Relaxed structures from a DFT study of these cases:
- tris(dimethylamino)(methyl)silane adsorbed on bare TiN(100)
- the reaction SiMe(NMe2)3 → SiMe(NMe2)2* + NMe2* (SiMe(NMe2)3 = tris(dimethylamino)(methyl)silane) on bare TiN(100)
- the reaction SiMe(NMe2)3 → C7H20N3Si* + H* (by C-H scission, with the H going to the surface's N; SiMe(NMe2)3 = tris(dimethylamino)(methyl)silane) on bare TiN(100)
- the reaction SiMe(NMe2)3 → C7H20N3Si* + H* (by C-H scission, on the surface's metal atoms; SiMe(NMe2)3 = tris(dimethylamino)(methyl)silane) on bare TiN(100)

They can include metastable forms and reference structures, such as a clean host or a free molecule. Learned potentials proposed many of the starting structures, and made any amorphous part.

A slab (C7H21N55SiTi52), relaxed in r2SCAN+rVV10 with the first 52 atoms held:
136
Lattice="10.77 0 0 0 10.77 0 0 0 27.5" pbc="T T F"
N 0 0 6
Ti 2.071 0.414 6
N 4.142 0.828 6
Ti 6.214 1.243 6
N 8.285 1.657 6
Ti 10.356 2.071 6
N 1.657 2.485 6
Ti 3.728 2.9 6
N 5.799 3.314 6
Ti 7.87 3.728 6
N 9.942 4.142 6
Ti 1.243 4.557 6
N 3.314 4.971 6
Ti 5.385 5.385 6
N 7.456 5.799 6
Ti 9.527 6.214 6
N 0.828 6.628 6
Ti 2.9 7.042 6
N 4.971 7.456 6
Ti 7.042 7.87 6
N 9.113 8.285 6
Ti 0.414 8.699 6
N 2.485 9.113 6
Ti 4.557 9.527 6
N 6.628 9.942 6
Ti 8.699 10.356 6
Ti 0 0 8.112
N 2.071 0.414 8.112
Ti 4.142 0.828 8.112
N 6.214 1.243 8.112
Ti 8.285 1.657 8.112
N 10.356 2.071 8.112
Ti 1.657 2.485 8.112
N 3.728 2.9 8.112
Ti 5.799 3.314 8.112
N 7.87 3.728 8.112
Ti 9.942 4.142 8.112
N 1.243 4.557 8.112
Ti 3.314 4.971 8.112
N 5.385 5.385 8.112
Ti 7.456 5.799 8.112
N 9.527 6.214 8.112
Ti 0.828 6.628 8.112
N 2.9 7.042 8.112
Ti 4.971 7.456 8.112
N 7.042 7.87 8.112
Ti 9.113 8.285 8.112
N 0.414 8.699 8.112
Ti 2.485 9.113 8.112
N 4.557 9.527 8.112
Ti 6.628 9.942 8.112
N 8.699 10.356 8.112
Ti 2.074 0.413 10.224
N 4.144 0.827 10.239
Ti 6.215 1.243 10.224
N 8.285 1.658 10.239
Ti 10.356 2.068 10.223
N 1.657 2.485 10.238
Ti 3.728 2.899 10.225
N 5.8 3.316 10.238
Ti 7.867 3.75 10.233
N 9.939 4.145 10.236
Ti 1.239 4.558 10.221
N 3.317 4.971 10.238
Ti 5.403 5.39 10.235
N 0.824 6.627 10.237
Ti 2.9 7.042 10.224
N 4.975 7.457 10.235
Ti 7.06 7.858 10.249
Ti 0.399 8.692 10.235
N 2.485 9.112 10.24
Ti 4.564 9.526 10.228
N 6.63 9.937 10.235
Ti 8.701 10.335 10.232
N 0 10.767 10.238
N 7.456 5.802 10.257
Ti 9.507 6.227 10.253
N 9.112 8.284 10.257
Ti 0.006 0.002 12.228
Ti 4.142 0.828 12.235
Ti 8.286 1.661 12.224
Ti 1.657 2.483 12.234
Ti 5.8 3.306 12.228
Ti 9.946 4.135 12.224
Ti 3.308 4.965 12.227
Ti 0.839 6.629 12.224
Ti 4.962 7.459 12.227
Ti 2.49 9.115 12.231
Ti 6.623 9.949 12.226
Ti 7.456 5.806 12.339
Ti 9.108 8.279 12.338
N 2.072 0.414 12.395
N 6.216 1.244 12.401
N 10.358 2.071 12.397
N 3.728 2.898 12.395
N 7.874 3.72 12.381
N 1.245 4.553 12.39
N 5.375 5.375 12.369
N 9.536 6.209 12.391
N 2.9 7.039 12.402
N 7.027 7.881 12.385
N 0.425 8.7 12.381
N 4.555 9.529 12.401
N 8.704 10.367 12.37
H 10.483 5.576 14.516
H 5.215 5.902 14.656
H 8.25 10.315 14.68
H 6.4 4.017 14.948
N 7.304 5.915 14.857
H 5.9 7.516 14.876
N 8.971 8.354 14.872
H 6.981 9.11 14.91
H 8.157 3.969 14.996
H 0.325 8.237 14.999
H 10.436 9.865 14.959
C 5.975 6.474 15.191
C 7.986 9.403 15.217
C 7.287 4.518 15.349
C 10.278 8.858 15.358
C 10.196 5.727 15.559
Si 8.663 6.771 15.65
H 10.049 4.744 16.009
H 0.267 6.198 16.07
H 5.765 6.405 16.264
H 7.986 9.62 16.291
H 7.23 4.475 16.447
H 10.304 8.921 16.456
H 6.6 8.205 17.17
N 8.325 6.99 17.338
C 7.231 7.744 17.923
H 9.953 5.817 18.001
C 9.12 6.391 18.396
H 6.594 7.095 18.542
H 7.611 8.542 18.577
H 8.508 5.718 19.013
H 9.528 7.163 19.064

A slab (C7H21N55SiTi52), relaxed in r2SCAN+rVV10 with the first 52 atoms held:
136
Lattice="10.77 0 0 0 10.77 0 0 0 27.5" pbc="T T F"
N 0 0 6
Ti 2.071 0.414 6
N 4.142 0.828 6
Ti 6.214 1.243 6
N 8.285 1.657 6
Ti 10.356 2.071 6
N 1.657 2.485 6
Ti 3.728 2.9 6
N 5.799 3.314 6
Ti 7.87 3.728 6
N 9.942 4.142 6
Ti 1.243 4.557 6
N 3.314 4.971 6
Ti 5.385 5.385 6
N 7.456 5.799 6
Ti 9.527 6.214 6
N 0.828 6.628 6
Ti 2.9 7.042 6
N 4.971 7.456 6
Ti 7.042 7.87 6
N 9.113 8.285 6
Ti 0.414 8.699 6
N 2.485 9.113 6
Ti 4.557 9.527 6
N 6.628 9.942 6
Ti 8.699 10.356 6
Ti 0 0 8.112
N 2.071 0.414 8.112
Ti 4.142 0.828 8.112
N 6.214 1.243 8.112
Ti 8.285 1.657 8.112
N 10.356 2.071 8.112
Ti 1.657 2.485 8.112
N 3.728 2.9 8.112
Ti 5.799 3.314 8.112
N 7.87 3.728 8.112
Ti 9.942 4.142 8.112
N 1.243 4.557 8.112
Ti 3.314 4.971 8.112
N 5.385 5.385 8.112
Ti 7.456 5.799 8.112
N 9.527 6.214 8.112
Ti 0.828 6.628 8.112
N 2.9 7.042 8.112
Ti 4.971 7.456 8.112
N 7.042 7.87 8.112
Ti 9.113 8.285 8.112
N 0.414 8.699 8.112
Ti 2.485 9.113 8.112
N 4.557 9.527 8.112
Ti 6.628 9.942 8.112
N 8.699 10.356 8.112
Ti 2.071 0.412 10.228
N 4.142 0.827 10.241
Ti 6.213 1.241 10.227
N 8.284 1.658 10.237
Ti 10.357 2.065 10.227
N 1.657 2.486 10.241
Ti 3.727 2.9 10.227
N 5.798 3.314 10.24
Ti 7.868 3.737 10.226
N 9.941 4.143 10.234
Ti 1.242 4.561 10.228
N 3.316 4.971 10.242
Ti 5.389 5.387 10.232
N 7.458 5.802 10.238
Ti 9.525 6.226 10.242
N 0.827 6.627 10.242
Ti 2.894 7.041 10.231
N 4.972 7.457 10.243
Ti 7.054 7.868 10.243
Ti 0.406 8.693 10.24
N 2.485 9.112 10.241
Ti 4.559 9.526 10.225
N 6.629 9.939 10.237
Ti 8.702 10.345 10.228
N 0.001 10.766 10.234
N 9.114 8.285 10.256
Ti 0.005 0.003 12.234
Ti 4.143 0.828 12.237
Ti 8.28 1.663 12.225
Ti 1.658 2.484 12.236
Ti 5.798 3.312 12.234
Ti 9.946 4.129 12.221
Ti 3.314 4.97 12.238
Ti 7.455 5.798 12.249
Ti 4.967 7.457 12.238
Ti 2.491 9.114 12.233
Ti 6.623 9.94 12.234
Ti 0.829 6.624 12.252
Ti 9.116 8.295 12.301
N 2.074 0.415 12.396
N 6.214 1.244 12.397
N 10.354 2.071 12.395
N 3.729 2.899 12.393
N 7.871 3.724 12.384
N 1.243 4.551 12.392
N 5.381 5.382 12.393
N 9.529 6.209 12.377
N 2.902 7.042 12.397
N 7.038 7.873 12.399
N 0.42 8.703 12.385
N 4.556 9.527 12.396
N 8.695 10.364 12.352
H 8.698 5.275 14.541
H 9.841 10.766 14.512
H 10.763 5.884 14.64
H 6.977 5.743 14.673
H 7.614 10.222 14.655
H 0.875 7.416 14.818
H 0.356 9.619 14.975
C 7.878 5.427 15.241
H 7.069 8.606 15.16
N 9.153 8.901 15.192
C 10.133 9.991 15.233
C 0.286 6.661 15.352
C 7.785 9.403 15.365
H 7.63 4.451 15.681
H 0.947 6.199 16.087
Si 9.576 7.476 16.141
N 8.244 6.39 16.247
H 10.198 10.485 16.211
H 7.585 9.805 16.368
H 6.267 6.94 16.792
C 7.202 6.571 17.239
H 6.974 5.619 17.736
N 9.995 7.949 17.748
H 9.102 9.853 17.793
H 7.517 7.284 18.001
H 0.024 6.037 18.118
C 9.533 9.116 18.465
C 10.475 6.927 18.66
H 10.359 9.596 19.006
H 0.557 7.293 19.246
H 8.765 8.86 19.213
H 9.692 6.617 19.37

A slab (C7H21N55SiTi52), relaxed in r2SCAN+rVV10 with the first 52 atoms held:
136
Lattice="10.77 0 0 0 10.77 0 0 0 27.5" pbc="T T F"
N 0 0 6
Ti 2.071 0.414 6
N 4.142 0.828 6
Ti 6.214 1.243 6
N 8.285 1.657 6
Ti 10.356 2.071 6
N 1.657 2.485 6
Ti 3.728 2.9 6
N 5.799 3.314 6
Ti 7.87 3.728 6
N 9.942 4.142 6
Ti 1.243 4.557 6
N 3.314 4.971 6
Ti 5.385 5.385 6
N 7.456 5.799 6
Ti 9.527 6.214 6
N 0.828 6.628 6
Ti 2.9 7.042 6
N 4.971 7.456 6
Ti 7.042 7.87 6
N 9.113 8.285 6
Ti 0.414 8.699 6
N 2.485 9.113 6
Ti 4.557 9.527 6
N 6.628 9.942 6
Ti 8.699 10.356 6
Ti 0 0 8.112
N 2.071 0.414 8.112
Ti 4.142 0.828 8.112
N 6.214 1.243 8.112
Ti 8.285 1.657 8.112
N 10.356 2.071 8.112
Ti 1.657 2.485 8.112
N 3.728 2.9 8.112
Ti 5.799 3.314 8.112
N 7.87 3.728 8.112
Ti 9.942 4.142 8.112
N 1.243 4.557 8.112
Ti 3.314 4.971 8.112
N 5.385 5.385 8.112
Ti 7.456 5.799 8.112
N 9.527 6.214 8.112
Ti 0.828 6.628 8.112
N 2.9 7.042 8.112
Ti 4.971 7.456 8.112
N 7.042 7.87 8.112
Ti 9.113 8.285 8.112
N 0.414 8.699 8.112
Ti 2.485 9.113 8.112
N 4.557 9.527 8.112
Ti 6.628 9.942 8.112
N 8.699 10.356 8.112
N 0 0.004 10.24
Ti 2.071 0.432 10.23
N 4.141 0.833 10.23
Ti 6.207 1.245 10.229
N 8.287 1.66 10.241
Ti 10.371 2.085 10.247
Ti 3.71 2.912 10.246
N 5.797 3.314 10.238
Ti 7.88 3.73 10.229
N 9.948 4.143 10.227
Ti 5.368 5.379 10.233
N 7.454 5.799 10.238
Ti 9.533 6.205 10.225
N 0.831 6.623 10.239
Ti 2.902 7.021 10.229
N 4.97 7.454 10.237
Ti 7.042 7.872 10.222
N 9.114 8.284 10.24
Ti 0.414 8.7 10.222
N 2.484 9.112 10.237
Ti 4.554 9.528 10.225
N 6.626 9.943 10.239
Ti 8.696 10.362 10.221
N 1.658 2.486 10.256
Ti 1.256 4.541 10.259
N 3.312 4.968 10.26
Ti 4.152 0.821 12.225
Ti 8.279 1.655 12.233
Ti 5.809 3.319 12.226
Ti 9.941 4.152 12.24
Ti 7.456 5.805 12.225
Ti 0.827 6.637 12.228
Ti 4.971 7.463 12.226
Ti 9.112 8.287 12.233
Ti 2.483 9.11 12.221
Ti 6.629 9.941 12.234
Ti 10.763 10.762 12.23
Ti 1.669 2.472 12.324
Ti 3.3 4.963 12.341
N 2.068 0.399 12.364
N 6.216 1.244 12.401
N 10.351 2.06 12.395
N 3.744 2.896 12.371
N 7.868 3.732 12.4
N 1.235 4.562 12.404
N 5.392 5.392 12.379
N 9.523 6.226 12.38
N 2.896 7.049 12.371
N 7.041 7.872 12.393
N 0.414 8.699 12.401
N 4.555 9.524 12.401
N 8.696 10.355 12.394
H 10.307 3.409 14.332
H 9.704 5.094 14.549
H 3.102 0.505 14.555
H 4.067 1.996 14.623
H 5.337 5.321 14.822
H 0.925 0.425 14.922
N 1.971 2.242 14.894
N 3.278 4.904 14.915
H 3.714 6.967 14.867
H 4.973 3.616 15.042
H 2.001 6.601 15.033
C 3.223 1.468 15.063
C 10.098 4.201 15.058
H 10.688 1.819 15.322
C 4.671 4.623 15.33
C 2.999 6.293 15.343
C 0.903 1.383 15.453
Si 2.075 3.823 15.701
H 9.296 3.82 15.707
N 0.514 4.514 15.824
H 3.437 1.255 16.118
H 4.806 4.73 16.414
H 3.095 6.413 16.434
H 10.616 6.431 16.403
H 1.064 1.175 16.52
C 0.211 5.497 16.851
H 3.591 2.963 17.509
C 2.682 3.563 17.46
H 10.2 5.126 17.528
H 1.087 5.737 17.45
H 1.912 3.054 18.045
H 2.903 4.504 17.967

A slab (C7H21N55SiTi52), relaxed in r2SCAN+rVV10 with the first 52 atoms held:
136
Lattice="10.77 0 0 0 10.77 0 0 0 27.5" pbc="T T F"
N 0 0 6
Ti 2.071 0.414 6
N 4.142 0.828 6
Ti 6.214 1.243 6
N 8.285 1.657 6
Ti 10.356 2.071 6
N 1.657 2.485 6
Ti 3.728 2.9 6
N 5.799 3.314 6
Ti 7.87 3.728 6
N 9.942 4.142 6
Ti 1.243 4.557 6
N 3.314 4.971 6
Ti 5.385 5.385 6
N 7.456 5.799 6
Ti 9.527 6.214 6
N 0.828 6.628 6
Ti 2.9 7.042 6
N 4.971 7.456 6
Ti 7.042 7.87 6
N 9.113 8.285 6
Ti 0.414 8.699 6
N 2.485 9.113 6
Ti 4.557 9.527 6
N 6.628 9.942 6
Ti 8.699 10.356 6
Ti 0 0 8.112
N 2.071 0.414 8.112
Ti 4.142 0.828 8.112
N 6.214 1.243 8.112
Ti 8.285 1.657 8.112
N 10.356 2.071 8.112
Ti 1.657 2.485 8.112
N 3.728 2.9 8.112
Ti 5.799 3.314 8.112
N 7.87 3.728 8.112
Ti 9.942 4.142 8.112
N 1.243 4.557 8.112
Ti 3.314 4.971 8.112
N 5.385 5.385 8.112
Ti 7.456 5.799 8.112
N 9.527 6.214 8.112
Ti 0.828 6.628 8.112
N 2.9 7.042 8.112
Ti 4.971 7.456 8.112
N 7.042 7.87 8.112
Ti 9.113 8.285 8.112
N 0.414 8.699 8.112
Ti 2.485 9.113 8.112
N 4.557 9.527 8.112
Ti 6.628 9.942 8.112
N 8.699 10.356 8.112
Ti 2.072 0.413 10.225
N 4.142 0.828 10.24
Ti 6.213 1.243 10.225
N 8.285 1.658 10.242
Ti 10.356 2.072 10.226
N 1.656 2.486 10.242
Ti 3.727 2.9 10.227
N 5.799 3.314 10.24
Ti 7.869 3.737 10.23
N 9.941 4.143 10.24
Ti 1.242 4.562 10.23
N 3.316 4.971 10.241
Ti 5.389 5.386 10.231
N 7.459 5.801 10.24
Ti 9.527 6.219 10.241
N 0.827 6.627 10.24
Ti 2.894 7.041 10.23
N 4.971 7.456 10.244
Ti 7.051 7.865 10.237
N 9.115 8.284 10.238
Ti 0.411 8.69 10.238
N 2.485 9.112 10.243
Ti 4.558 9.526 10.225
N 6.629 9.939 10.24
Ti 8.701 10.35 10.227
N 0.001 10.768 10.241
Ti 0.003 0.003 12.235
Ti 4.142 0.828 12.236
Ti 8.284 1.655 12.234
Ti 1.658 2.484 12.238
Ti 5.796 3.309 12.234
Ti 9.942 4.14 12.234
Ti 3.317 4.969 12.236
Ti 4.969 7.457 12.237
Ti 2.488 9.115 12.237
Ti 6.623 9.944 12.233
Ti 7.457 5.798 12.254
Ti 0.83 6.626 12.254
Ti 9.113 8.287 12.252
N 2.072 0.416 12.392
N 6.213 1.242 12.393
N 10.357 2.07 12.395
N 3.728 2.898 12.393
N 7.871 3.719 12.38
N 1.246 4.552 12.385
N 5.383 5.382 12.393
N 9.528 6.21 12.392
N 2.905 7.041 12.388
N 7.036 7.873 12.391
N 0.417 8.704 12.392
N 4.556 9.528 12.394
N 8.699 10.363 12.377
H 7.467 4.976 14.483
H 8.448 8.723 14.53
H 1.329 6.962 14.672
H 0.222 5.559 14.807
H 10.181 8.507 14.947
H 7.341 6.656 15.094
H 9.204 3.531 15.258
C 0.973 6.145 15.336
C 9.221 8.879 15.312
C 7.508 5.616 15.382
H 9.301 9.968 15.431
H 1.848 5.503 15.515
H 6.656 5.294 16.005
N 8.789 5.452 16.026
C 9.154 4.063 16.221
H 6.769 8.632 16.4
N 8.851 8.235 16.548
N 0.431 6.669 16.563
H 10.137 3.992 16.691
H 1.682 8.373 16.669
H 8.433 3.523 16.852
Si 9.527 6.704 16.953
C 7.615 8.756 17.094
C 1.369 7.511 17.277
H 7.708 9.829 17.305
H 2.273 6.953 17.551
H 7.362 8.252 18.027
H 0.922 7.898 18.193
C 9.3 6.431 18.787
H 8.244 6.32 19.044
H 9.802 5.508 19.085
H 9.704 7.242 19.397

A slab (C7H21N55SiTi52), relaxed in r2SCAN+rVV10 with the first 52 atoms held:
136
Lattice="10.77 0 0 0 10.77 0 0 0 27.5" pbc="T T F"
N 0 0 6
Ti 2.071 0.414 6
N 4.142 0.828 6
Ti 6.214 1.243 6
N 8.285 1.657 6
Ti 10.356 2.071 6
N 1.657 2.485 6
Ti 3.728 2.9 6
N 5.799 3.314 6
Ti 7.87 3.728 6
N 9.942 4.142 6
Ti 1.243 4.557 6
N 3.314 4.971 6
Ti 5.385 5.385 6
N 7.456 5.799 6
Ti 9.527 6.214 6
N 0.828 6.628 6
Ti 2.9 7.042 6
N 4.971 7.456 6
Ti 7.042 7.87 6
N 9.113 8.285 6
Ti 0.414 8.699 6
N 2.485 9.113 6
Ti 4.557 9.527 6
N 6.628 9.942 6
Ti 8.699 10.356 6
Ti 0 0 8.112
N 2.071 0.414 8.112
Ti 4.142 0.828 8.112
N 6.214 1.243 8.112
Ti 8.285 1.657 8.112
N 10.356 2.071 8.112
Ti 1.657 2.485 8.112
N 3.728 2.9 8.112
Ti 5.799 3.314 8.112
N 7.87 3.728 8.112
Ti 9.942 4.142 8.112
N 1.243 4.557 8.112
Ti 3.314 4.971 8.112
N 5.385 5.385 8.112
Ti 7.456 5.799 8.112
N 9.527 6.214 8.112
Ti 0.828 6.628 8.112
N 2.9 7.042 8.112
Ti 4.971 7.456 8.112
N 7.042 7.87 8.112
Ti 9.113 8.285 8.112
N 0.414 8.699 8.112
Ti 2.485 9.113 8.112
N 4.557 9.527 8.112
Ti 6.628 9.942 8.112
N 8.699 10.356 8.112
Ti 2.074 0.411 10.224
N 4.143 0.827 10.24
Ti 6.214 1.242 10.225
N 8.285 1.658 10.237
Ti 10.357 2.067 10.223
N 1.657 2.485 10.239
Ti 3.727 2.899 10.224
N 5.8 3.316 10.239
Ti 7.866 3.75 10.229
N 9.94 4.145 10.234
Ti 1.241 4.56 10.222
N 3.318 4.971 10.241
Ti 5.403 5.39 10.238
Ti 9.509 6.228 10.249
N 0.823 6.627 10.235
Ti 2.895 7.041 10.225
N 4.974 7.456 10.239
Ti 7.058 7.858 10.248
Ti 0.401 8.69 10.242
N 2.484 9.11 10.243
Ti 4.562 9.526 10.228
N 6.629 9.937 10.231
Ti 8.699 10.338 10.228
N 0 10.766 10.238
N 7.457 5.802 10.258
N 9.112 8.285 10.253
Ti 0.008 0.005 12.23
Ti 4.141 0.829 12.236
Ti 8.286 1.661 12.219
Ti 1.658 2.484 12.234
Ti 5.797 3.309 12.229
Ti 9.948 4.133 12.219
Ti 3.31 4.967 12.232
Ti 0.831 6.62 12.23
Ti 4.964 7.452 12.228
Ti 2.489 9.112 12.236
Ti 6.617 9.948 12.226
Ti 7.475 5.802 12.344
Ti 9.1 8.299 12.318
N 2.073 0.415 12.396
N 6.215 1.246 12.401
N 10.357 2.071 12.4
N 3.728 2.898 12.394
N 7.875 3.719 12.368
N 1.244 4.552 12.391
N 5.378 5.378 12.387
N 9.537 6.208 12.385
N 2.9 7.038 12.399
N 7.027 7.876 12.38
N 0.42 8.702 12.401
N 4.553 9.526 12.401
N 8.703 10.371 12.359
H 0.287 6.926 14.544
H 7.698 10.279 14.498
N 7.605 5.837 14.848
H 6.693 8.84 14.774
H 7.128 3.785 14.94
H 5.543 5.426 14.896
N 8.797 8.541 14.891
H 9.886 10.334 14.902
H 8.85 4.106 14.959
H 10.716 5.263 15.023
H 5.924 7.136 15.012
H 0.117 8.9 15.124
C 7.591 9.364 15.093
C 7.889 4.464 15.328
C 6.239 6.143 15.333
C 10.607 6.305 15.323
C 9.934 9.352 15.384
Si 8.857 6.906 15.578
H 7.479 9.681 16.136
H 0.434 6.467 16.222
H 7.876 4.412 16.427
H 6.175 6.08 16.426
H 9.882 9.505 16.471
N 8.614 6.935 17.294
H 6.903 8.171 17.313
H 10.071 5.461 17.693
C 7.581 7.671 17.998
C 9.361 6.099 18.215
H 6.976 6.997 18.621
H 8.011 8.431 18.666
H 8.684 5.443 18.781
H 9.917 6.702 18.946

A slab (C7H21N55SiTi52), relaxed in r2SCAN+rVV10 with the first 52 atoms held:
136
Lattice="10.77 0 0 0 10.77 0 0 0 27.5" pbc="T T F"
N 0 0 6
Ti 2.071 0.414 6
N 4.142 0.828 6
Ti 6.214 1.243 6
N 8.285 1.657 6
Ti 10.356 2.071 6
N 1.657 2.485 6
Ti 3.728 2.9 6
N 5.799 3.314 6
Ti 7.87 3.728 6
N 9.942 4.142 6
Ti 1.243 4.557 6
N 3.314 4.971 6
Ti 5.385 5.385 6
N 7.456 5.799 6
Ti 9.527 6.214 6
N 0.828 6.628 6
Ti 2.9 7.042 6
N 4.971 7.456 6
Ti 7.042 7.87 6
N 9.113 8.285 6
Ti 0.414 8.699 6
N 2.485 9.113 6
Ti 4.557 9.527 6
N 6.628 9.942 6
Ti 8.699 10.356 6
Ti 0 0 8.112
N 2.071 0.414 8.112
Ti 4.142 0.828 8.112
N 6.214 1.243 8.112
Ti 8.285 1.657 8.112
N 10.356 2.071 8.112
Ti 1.657 2.485 8.112
N 3.728 2.9 8.112
Ti 5.799 3.314 8.112
N 7.87 3.728 8.112
Ti 9.942 4.142 8.112
N 1.243 4.557 8.112
Ti 3.314 4.971 8.112
N 5.385 5.385 8.112
Ti 7.456 5.799 8.112
N 9.527 6.214 8.112
Ti 0.828 6.628 8.112
N 2.9 7.042 8.112
Ti 4.971 7.456 8.112
N 7.042 7.87 8.112
Ti 9.113 8.285 8.112
N 0.414 8.699 8.112
Ti 2.485 9.113 8.112
N 4.557 9.527 8.112
Ti 6.628 9.942 8.112
N 8.699 10.356 8.112
Ti 2.065 0.411 10.231
N 4.142 0.828 10.241
Ti 6.218 1.236 10.229
N 8.286 1.654 10.24
Ti 10.357 2.058 10.227
N 1.657 2.484 10.238
Ti 3.73 2.9 10.224
N 5.801 3.313 10.241
Ti 7.87 3.733 10.225
N 9.941 4.143 10.24
Ti 1.242 4.556 10.224
N 3.314 4.972 10.239
Ti 5.387 5.388 10.225
N 7.456 5.803 10.234
Ti 9.523 6.232 10.232
N 0.826 6.63 10.239
Ti 2.895 7.043 10.222
N 4.973 7.458 10.238
Ti 7.057 7.879 10.243
Ti 0.394 8.704 10.245
N 2.483 9.113 10.241
Ti 4.565 9.529 10.228
N 6.631 9.941 10.238
N 10.768 10.767 10.233
N 9.112 8.285 10.261
Ti 8.703 10.338 10.254
Ti 4.14 0.83 12.235
Ti 8.283 1.666 12.229
Ti 1.662 2.491 12.23
Ti 5.798 3.315 12.235
Ti 9.945 4.138 12.227
Ti 3.316 4.971 12.234
Ti 7.451 5.793 12.23
Ti 0.837 6.624 12.232
Ti 4.962 7.452 12.226
Ti 2.493 9.113 12.231
Ti -0.001 0.007 12.25
Ti 9.107 8.276 12.342
Ti 6.623 9.945 12.254
N 2.075 0.417 12.393
N 6.211 1.251 12.389
N 10.356 2.081 12.382
N 3.728 2.901 12.392
N 7.872 3.729 12.398
N 1.245 4.556 12.396
N 5.383 5.385 12.396
N 9.534 6.201 12.364
N 2.901 7.041 12.394
N 7.031 7.865 12.376
N 0.425 8.692 12.387
N 4.551 9.527 12.392
N 8.698 10.364 12.399
H 0.17 9.887 14.412
H 10.745 0.9 14.538
H 7.046 10.747 14.509
H 8.423 5.96 14.575
H 6.265 9.15 14.683
H 10.598 6.516 14.809
H 7.091 7.116 14.828
N 9.055 7.941 14.915
C 8.094 6.836 15.147
C 0.06 10.727 15.105
H 0.391 8.15 15.195
C 6.845 9.921 15.202
C 10.366 7.431 15.368
H 0.999 0.022 15.675
Si 8.477 9.33 15.892
H 6.199 10.337 15.979
N 9.69 10.535 15.965
H 9.267 1.825 16.212
H 8.068 6.542 16.205
H 10.349 7.166 16.435
C 9.452 0.922 16.812
H 6.161 8.383 17.223
H 8.589 0.754 17.459
H 10.32 1.123 17.454
N 8.182 8.874 17.529
C 6.914 8.37 18.011
H 10.151 9.218 18.145
H 7.001 7.335 18.369
C 9.219 8.81 18.536
H 6.538 8.974 18.849
H 9.405 7.778 18.868
H 8.938 9.392 19.426

A slab (C7H21N55SiTi52), relaxed in r2SCAN+rVV10 with the first 52 atoms held:
136
Lattice="10.77 0 0 0 10.77 0 0 0 27.5" pbc="T T F"
N 0 0 6
Ti 2.071 0.414 6
N 4.142 0.828 6
Ti 6.214 1.243 6
N 8.285 1.657 6
Ti 10.356 2.071 6
N 1.657 2.485 6
Ti 3.728 2.9 6
N 5.799 3.314 6
Ti 7.87 3.728 6
N 9.942 4.142 6
Ti 1.243 4.557 6
N 3.314 4.971 6
Ti 5.385 5.385 6
N 7.456 5.799 6
Ti 9.527 6.214 6
N 0.828 6.628 6
Ti 2.9 7.042 6
N 4.971 7.456 6
Ti 7.042 7.87 6
N 9.113 8.285 6
Ti 0.414 8.699 6
N 2.485 9.113 6
Ti 4.557 9.527 6
N 6.628 9.942 6
Ti 8.699 10.356 6
Ti 0 0 8.112
N 2.071 0.414 8.112
Ti 4.142 0.828 8.112
N 6.214 1.243 8.112
Ti 8.285 1.657 8.112
N 10.356 2.071 8.112
Ti 1.657 2.485 8.112
N 3.728 2.9 8.112
Ti 5.799 3.314 8.112
N 7.87 3.728 8.112
Ti 9.942 4.142 8.112
N 1.243 4.557 8.112
Ti 3.314 4.971 8.112
N 5.385 5.385 8.112
Ti 7.456 5.799 8.112
N 9.527 6.214 8.112
Ti 0.828 6.628 8.112
N 2.9 7.042 8.112
Ti 4.971 7.456 8.112
N 7.042 7.87 8.112
Ti 9.113 8.285 8.112
N 0.414 8.699 8.112
Ti 2.485 9.113 8.112
N 4.557 9.527 8.112
Ti 6.628 9.942 8.112
N 8.699 10.356 8.112
Ti 1.239 4.544 10.13
N -0.001 0.001 10.245
Ti 2.06 0.447 10.237
N 4.136 0.837 10.23
Ti 6.208 1.243 10.216
N 8.291 1.661 10.231
Ti 3.684 2.921 10.25
N 5.8 3.316 10.228
Ti 7.915 3.734 10.206
N 3.298 4.966 10.249
Ti 5.362 5.382 10.228
N 7.456 5.799 10.232
Ti 9.555 6.174 10.238
Ti 2.894 7.006 10.233
N 4.969 7.457 10.228
Ti 7.047 7.874 10.212
N 9.117 8.275 10.238
Ti 0.415 8.677 10.233
N 2.482 9.114 10.238
Ti 4.557 9.528 10.212
N 6.628 9.944 10.231
Ti 8.7 10.364 10.217
Ti 10.372 2.117 10.265
N 1.648 2.5 10.263
N 9.961 4.145 10.296
N 0.835 6.607 10.267
Ti 4.166 0.82 12.219
Ti 8.275 1.635 12.224
Ti 5.818 3.304 12.203
Ti 7.428 5.822 12.22
Ti 4.976 7.489 12.215
Ti 9.098 8.286 12.226
Ti 2.491 9.125 12.222
Ti 6.631 9.942 12.225
Ti 10.752 10.735 12.235
N 7.828 3.722 12.297
Ti 3.43 5.011 12.338
Ti 0.816 6.678 12.283
N 2.072 0.4 12.39
N 6.214 1.24 12.387
N 10.345 2.063 12.4
Ti 1.672 2.369 12.361
N 3.739 2.904 12.362
N 5.401 5.401 12.378
N 9.518 6.213 12.366
N 2.906 7.057 12.355
N 7.04 7.881 12.382
N 0.414 8.676 12.412
N 4.56 9.532 12.389
N 8.694 10.348 12.39
Ti 9.801 4.129 12.557
N 1.249 4.617 13.046
H 3.967 1.898 14.567
H 8.696 2.075 14.633
N 9.286 4.102 14.552
Si 1.811 4.222 14.618
N 1.914 2.417 14.683
N 3.447 4.999 14.664
H 7.359 3.238 14.791
H 4.904 3.465 14.751
H 7.846 5.66 14.788
H 9.543 6.156 14.921
H 2.477 6.883 14.867
H 4.237 6.936 14.925
H 2.867 0.595 15.041
H 0.632 0.782 15.019
C 8.424 3.061 15.042
H 10.622 2.379 15.102
C 8.859 5.338 15.15
C 3.081 1.663 15.153
H 5.472 5.071 15.184
C 3.358 6.356 15.232
C 4.629 4.38 15.269
C 0.744 1.821 15.354
H 8.476 2.96 16.141
H 3.299 1.855 16.212
C 1.031 4.766 16.23
H 8.758 5.259 16.245
H 0.763 5.823 16.238
H 4.48 4.148 16.333
H 3.336 6.328 16.329
H 0.874 1.813 16.444
H 0.136 4.197 16.466
H 1.769 4.61 17.026
